Relaxed structures: Fd-3m Si(100) on Fm-3m Tl2PtCl6(110)

9 cells of Si(100) on 2 of Tl2PtCl6(110), with [02-1] along [1-1-2]; the film is strained by +3.1% and −2.8% in the plane and −0.1% along its normal. The learned potential PET-MAD placed the film on the substrate, for up to three pairs of terminations. DFT then relaxed up to 6 Å on each side of the interface, with the rest of the substrate held and the rest of the film rigid, and the same atoms of each slab alone.

The interface (Cl72H18Pt12Si153Tl24), relaxed in r2SCAN+rVV10:
279
Lattice="6.8572 9.6976 0 -6.8572 9.6976 0 0 0 60.48" pbc="T T F"
Cl -1.776 4.837 7.645
Cl -1.776 14.535 7.645
Cl 1.765 4.833 7.651
Cl 1.765 14.53 7.651
Pt 3.426 4.846 9.274
Cl -3.435 7.182 9.283
Tl 0.001 7.185 9.33
Cl 3.422 7.182 9.283
Cl -3.428 12.21 9.305
Cl 3.429 12.21 9.305
Pt 3.426 14.543 9.274
Tl 0.001 16.883 9.33
Tl 0.007 2.535 9.353
Tl 0.007 12.232 9.353
Cl 1.784 4.849 10.95
Cl -1.788 4.851 10.948
Cl -1.788 14.549 10.948
Cl 1.784 14.546 10.95
Cl -5.204 9.698 11.124
Cl -1.657 9.696 11.129
Cl 1.653 9.698 11.124
Cl 5.2 9.696 11.129
Pt 0 0 12.773
Cl -0.002 2.333 12.773
Tl -3.424 7.269 12.758
Tl 3.433 7.269 12.758
Cl 0.001 7.366 12.775
Pt 0 9.697 12.773
Cl -0.002 12.03 12.773
Tl -3.43 12.132 12.764
Tl 3.427 12.132 12.764
Cl 0.001 17.064 12.775
Cl -5.212 9.698 14.425
Cl -1.646 9.698 14.425
Cl 1.646 9.698 14.425
Cl 5.212 9.698 14.425
Cl -1.783 4.849 14.563
Cl 1.783 4.849 14.563
Cl -1.783 14.546 14.563
Cl 1.783 14.546 14.563
Tl 0 2.424 16.208
Pt -3.429 4.849 16.208
Pt 3.429 4.849 16.208
Cl -3.429 7.176 16.208
Cl 3.429 7.176 16.208
Tl 0 7.273 16.208
Tl 0 12.122 16.208
Cl -3.429 12.219 16.208
Cl 3.429 12.219 16.208
Tl 0 16.971 16.208
Cl -1.783 4.849 17.854
Cl 1.783 4.849 17.854
Cl -1.783 14.546 17.854
Cl 1.783 14.546 17.854
Cl -5.212 9.698 17.991
Cl -1.646 9.698 17.991
Cl 1.646 9.698 17.991
Cl 5.212 9.698 17.991
Pt 0 0 19.637
Cl 0 2.327 19.637
Tl -3.429 7.273 19.637
Tl 3.429 7.273 19.637
Cl 0 7.37 19.637
Pt 0 9.698 19.637
Cl 0 12.025 19.637
Tl -3.429 12.122 19.637
Tl 3.429 12.122 19.637
Cl 0 17.068 19.637
Cl -5.212 9.698 21.282
Cl -1.646 9.698 21.282
Cl 1.646 9.698 21.282
Cl 5.212 9.698 21.282
Cl -1.783 4.849 21.42
Cl 1.783 4.849 21.42
Cl -1.783 14.546 21.42
Cl 1.783 14.546 21.42
Tl -0.038 16.907 22.842
Tl -0.005 2.502 22.974
Cl -3.42 7.184 23.007
Cl 3.436 7.21 23.015
Pt 3.436 4.881 23.079
Tl 0.079 11.915 23.102
Cl 3.417 12.218 23.075
Cl -3.409 12.256 23.133
Pt 3.421 14.533 23.075
Tl 0.1 7.482 23.242
Cl 1.755 4.927 24.734
Cl 1.802 9.754 24.735
Cl 1.712 14.515 24.708
Cl -1.731 14.651 24.733
Cl -1.825 4.794 24.766
Cl 5.31 9.759 25.444
Cl -5.335 10.512 25.357
Cl -2.053 10.074 25.611
Tl -3.788 7.468 25.975
Tl 3.273 7.404 26.197
Tl 3.142 11.965 26.348
Cl -0.509 7.336 26.503
Tl -3.335 12.848 26.703
Pt 0.022 0.46 27.033
Pt -0.381 9.551 27.073
Cl -0.293 11.781 27.749
Cl -0.03 16.645 27.773
Cl 0.147 3.912 27.885
Cl 1.567 9.17 28.236
Cl -5.135 10.849 28.567
Cl 5.331 9.595 28.698
Cl -2.958 8.241 28.865
Si 3.269 5.991 29.54
Si 4.057 11.257 29.634
Si -1.355 12.614 29.672
Si 1.76 14.458 29.701
Si 0.288 16.395 29.863
Si 0.107 3.943 29.996
Si -4.018 9.626 29.996
Si 1.937 7.982 30.095
Si -1.276 5.844 30.406
Si 2.113 4.562 31.048
Si -2.408 10.975 31.02
Si -1.771 16.15 31.036
Si -1.08 2.236 31.096
Si -5.651 8.507 31.142
Si 0.499 13.023 31.083
Si -3.39 5.402 31.183
Si -0.1 7.638 31.201
Si 3.011 9.774 31.178
Si 0.159 0.611 32.366
Si -1.346 9.29 32.391
Si 1.689 11.38 32.37
Si -3.655 12.536 32.354
Si -2.132 3.823 32.504
Si -4.361 7.087 32.52
Si 4.155 8.153 32.455
Si -0.65 14.585 32.457
Si 0.989 5.985 32.565
Si 0.19 10.331 33.824
Si -5.15 11.396 33.771
Si 0.909 15.682 33.839
Si -0.596 4.922 33.887
Si 2.548 7.132 33.856
Si -2.832 8.196 33.853
Si 5.568 9.273 33.879
Si 3.169 12.441 33.856
Si -2.148 13.53 33.859
Si 0.564 3.318 35.163
Si 3.612 5.473 35.163
Si -1.722 6.551 35.163
Si 1.326 8.706 35.163
Si -4.007 9.783 35.163
Si 4.374 10.861 35.163
Si -0.96 11.938 35.163
Si 2.088 14.093 35.163
Si -0.198 17.326 35.163
Si -0.96 2.241 36.56
Si 2.087 4.396 36.56
Si -3.246 5.474 36.56
Si -0.198 7.629 36.56
Si -5.532 8.706 36.56
Si 2.849 9.784 36.56
Si -2.484 10.861 36.56
Si 0.564 13.016 36.56
Si -1.722 16.249 36.56
Si 0.183 0.624 37.876
Si -2.103 3.857 37.876
Si 0.945 6.012 37.876
Si -4.388 7.089 37.876
Si 3.993 8.167 37.876
Si -1.341 9.244 37.876
Si 1.707 11.399 37.876
Si -3.626 12.477 37.876
Si -0.579 14.632 37.876
Si -0.579 4.935 39.274
Si 2.468 7.09 39.274
Si -2.865 8.167 39.274
Si 5.516 9.245 39.274
Si 0.183 10.322 39.274
Si -5.151 11.4 39.274
Si 3.23 12.477 39.274
Si -2.103 13.555 39.274
Si 0.945 15.71 39.274
Si 0.564 3.318 40.59
Si 3.612 5.473 40.59
Si -1.722 6.551 40.59
Si 1.326 8.706 40.59
Si -4.007 9.783 40.59
Si 4.374 10.861 40.59
Si -0.96 11.938 40.59
Si 2.088 14.093 40.59
Si -0.198 17.326 40.59
Si -0.96 2.241 41.987
Si 2.087 4.396 41.987
Si -3.246 5.474 41.987
Si -0.198 7.629 41.987
Si -5.532 8.706 41.987
Si 2.849 9.784 41.987
Si -2.484 10.861 41.987
Si 0.564 13.016 41.987
Si -1.722 16.249 41.987
Si 0.183 0.624 43.303
Si -2.103 3.857 43.303
Si 0.945 6.012 43.303
Si -4.388 7.089 43.303
Si 3.993 8.167 43.303
Si -1.341 9.244 43.303
Si 1.707 11.399 43.303
Si -3.626 12.477 43.303
Si -0.579 14.632 43.303
Si -0.579 4.935 44.701
Si 2.468 7.09 44.701
Si -2.865 8.167 44.701
Si 5.516 9.245 44.701
Si 0.183 10.322 44.701
Si -5.151 11.4 44.701
Si 3.23 12.477 44.701
Si -2.103 13.555 44.701
Si 0.945 15.71 44.701
Si 0.564 3.318 46.017
Si 3.612 5.473 46.017
Si -1.722 6.551 46.017
Si 1.326 8.706 46.017
Si -4.007 9.783 46.017
Si 4.374 10.861 46.017
Si -0.96 11.938 46.017
Si 2.088 14.093 46.017
Si -0.198 17.326 46.017
Si -0.96 2.243 47.412
Si 2.088 4.399 47.412
Si -3.246 5.476 47.412
Si -0.198 7.631 47.412
Si -5.531 8.709 47.412
Si 2.85 9.786 47.412
Si -2.484 10.864 47.412
Si 0.564 13.018 47.412
Si -1.722 16.251 47.412
Si 0.166 0.615 48.725
Si -2.12 3.848 48.725
Si 0.928 6.003 48.725
Si -4.406 7.08 48.725
Si 3.975 8.158 48.725
Si -1.358 9.235 48.725
Si 1.69 11.39 48.725
Si -3.644 12.468 48.725
Si -0.596 14.623 48.725
Si -0.601 4.928 50.123
Si 2.447 7.083 50.123
Si -2.886 8.161 50.123
Si 5.495 9.238 50.123
Si 0.161 10.316 50.123
Si -5.172 11.393 50.123
Si 3.209 12.47 50.123
Si -2.124 13.548 50.123
Si 0.923 15.703 50.123
Si 0.8 3.495 51.369
Si 3.848 5.65 51.369
Si -1.486 6.727 51.369
Si 1.562 8.882 51.369
Si -3.771 9.96 51.369
Si 4.61 11.037 51.369
Si -0.724 12.115 51.369
Si 2.324 14.27 51.369
Si 0.038 17.502 51.369
H -1.039 2.193 51.532
H 2.009 4.348 51.532
H -3.325 5.426 51.532
H -0.277 7.581 51.532
H -5.611 8.658 51.532
H 2.771 9.736 51.532
H -2.563 10.813 51.532
H 0.485 12.968 51.532
H -1.801 16.201 51.532
H 0.411 3.211 52.772
H 3.458 5.366 52.772
H -1.875 6.443 52.772
H 1.173 8.598 52.772
H -4.161 9.676 52.772
H 4.22 10.753 52.772
H -1.113 11.831 52.772
H 1.935 13.986 52.772
H -0.351 17.218 52.772

The strained slab of Fd-3m Si(100) alone (H18Si153), relaxed in r2SCAN+rVV10:
171
Lattice="6.8572 9.6976 0 -6.8572 9.6976 0 0 0 38.4" pbc="T T F"
Si -1.363 5.975 7.583
Si 3.285 6.031 7.669
Si 3.964 11.347 7.673
Si 0.37 16.52 8.086
Si -0.385 10.967 8.188
Si -3.415 8.903 8.305
Si -0.034 4.148 8.366
Si 1.947 7.815 8.383
Si 2.666 13.16 8.431
Si -1.105 2.242 9.124
Si 2.124 4.537 9.097
Si -3.095 5.387 9.099
Si -0.217 7.409 9.088
Si -5.587 8.713 9.117
Si 2.907 9.8 9.142
Si -2.536 10.908 9.084
Si 0.461 12.928 9.109
Si -1.75 16.38 9.069
Si -1.319 9.14 10.348
Si 0.162 0.666 10.41
Si -4.352 6.994 10.372
Si -3.647 12.539 10.396
Si -0.596 14.662 10.377
Si 4.093 8.227 10.509
Si 1.647 11.268 10.492
Si -2.098 3.824 10.598
Si 0.968 5.988 10.587
Si -2.878 8.134 11.818
Si -5.152 11.429 11.813
Si -2.105 13.567 11.828
Si 0.944 15.694 11.819
Si 2.525 7.121 11.885
Si 5.571 9.298 11.907
Si 0.106 10.258 11.88
Si 3.18 12.419 11.89
Si -0.581 4.936 11.953
Si 0.563 3.316 13.182
Si 3.61 5.471 13.182
Si -1.723 6.548 13.182
Si 1.325 8.703 13.182
Si -4.009 9.781 13.182
Si 4.372 10.858 13.182
Si -0.961 11.936 13.182
Si 2.086 14.091 13.182
Si -0.199 17.323 13.182
Si -0.962 2.239 14.58
Si 2.086 4.394 14.58
Si -3.248 5.471 14.58
Si -0.2 7.627 14.58
Si -5.533 8.704 14.58
Si 2.848 9.781 14.58
Si -2.486 10.859 14.58
Si 0.562 13.014 14.58
Si -1.724 16.247 14.58
Si 0.182 0.622 15.896
Si -2.104 3.854 15.896
Si 0.944 6.01 15.896
Si -4.39 7.087 15.896
Si 3.991 8.165 15.896
Si -1.342 9.242 15.896
Si 1.705 11.397 15.896
Si -3.628 12.475 15.896
Si -0.58 14.63 15.896
Si -0.581 4.933 17.293
Si 2.467 7.088 17.293
Si -2.867 8.165 17.293
Si 5.514 9.243 17.293
Si 0.181 10.32 17.293
Si -5.152 11.398 17.293
Si 3.229 12.475 17.293
Si -2.105 13.553 17.293
Si 0.943 15.708 17.293
Si 0.563 3.316 18.609
Si 3.61 5.471 18.609
Si -1.723 6.548 18.609
Si 1.325 8.703 18.609
Si -4.009 9.781 18.609
Si 4.372 10.858 18.609
Si -0.961 11.936 18.609
Si 2.086 14.091 18.609
Si -0.199 17.323 18.609
Si -0.962 2.239 20.007
Si 2.086 4.394 20.007
Si -3.248 5.471 20.007
Si -0.2 7.627 20.007
Si -5.533 8.704 20.007
Si 2.848 9.781 20.007
Si -2.486 10.859 20.007
Si 0.562 13.014 20.007
Si -1.724 16.247 20.007
Si 0.182 0.622 21.323
Si -2.104 3.854 21.323
Si 0.944 6.01 21.323
Si -4.39 7.087 21.323
Si 3.991 8.165 21.323
Si -1.342 9.242 21.323
Si 1.705 11.397 21.323
Si -3.628 12.475 21.323
Si -0.58 14.63 21.323
Si -0.581 4.933 22.72
Si 2.467 7.088 22.72
Si -2.867 8.165 22.72
Si 5.514 9.243 22.72
Si 0.181 10.32 22.72
Si -5.152 11.398 22.72
Si 3.229 12.475 22.72
Si -2.105 13.553 22.72
Si 0.943 15.708 22.72
Si 0.563 3.316 24.036
Si 3.61 5.471 24.036
Si -1.723 6.548 24.036
Si 1.325 8.703 24.036
Si -4.009 9.781 24.036
Si 4.372 10.858 24.036
Si -0.961 11.936 24.036
Si 2.086 14.091 24.036
Si -0.199 17.323 24.036
Si -0.962 2.241 25.432
Si 2.086 4.396 25.432
Si -3.247 5.474 25.432
Si -0.2 7.629 25.432
Si -5.533 8.706 25.432
Si 2.848 9.784 25.432
Si -2.485 10.861 25.432
Si 0.562 13.016 25.432
Si -1.724 16.249 25.432
Si 0.164 0.613 26.745
Si -2.122 3.845 26.745
Si 0.926 6 26.745
Si -4.407 7.078 26.745
Si 3.974 8.155 26.745
Si -1.36 9.233 26.745
Si 1.688 11.388 26.745
Si -3.645 12.466 26.745
Si -0.598 14.62 26.745
Si -0.602 4.926 28.143
Si 2.445 7.081 28.143
Si -2.888 8.158 28.143
Si 5.493 9.236 28.143
Si 0.16 10.313 28.143
Si -5.174 11.391 28.143
Si 3.208 12.468 28.143
Si -2.126 13.546 28.143
Si 0.922 15.701 28.143
Si 0.799 3.492 29.388
Si 3.846 5.647 29.388
Si -1.487 6.725 29.388
Si 1.561 8.88 29.388
Si -3.773 9.957 29.388
Si 4.608 11.035 29.388
Si -0.725 12.113 29.388
Si 2.322 14.268 29.388
Si 0.037 17.5 29.388
H -1.041 2.191 29.552
H 2.007 4.346 29.552
H -3.326 5.424 29.552
H -0.279 7.579 29.552
H -5.612 8.656 29.552
H 2.769 9.733 29.552
H -2.565 10.811 29.552
H 0.483 12.966 29.552
H -1.803 16.199 29.552
H 0.409 3.208 30.792
H 3.457 5.364 30.792
H -1.877 6.441 30.792
H 1.171 8.596 30.792
H -4.162 9.674 30.792
H 4.219 10.751 30.792
H -1.115 11.829 30.792
H 1.933 13.984 30.792
H -0.353 17.216 30.792
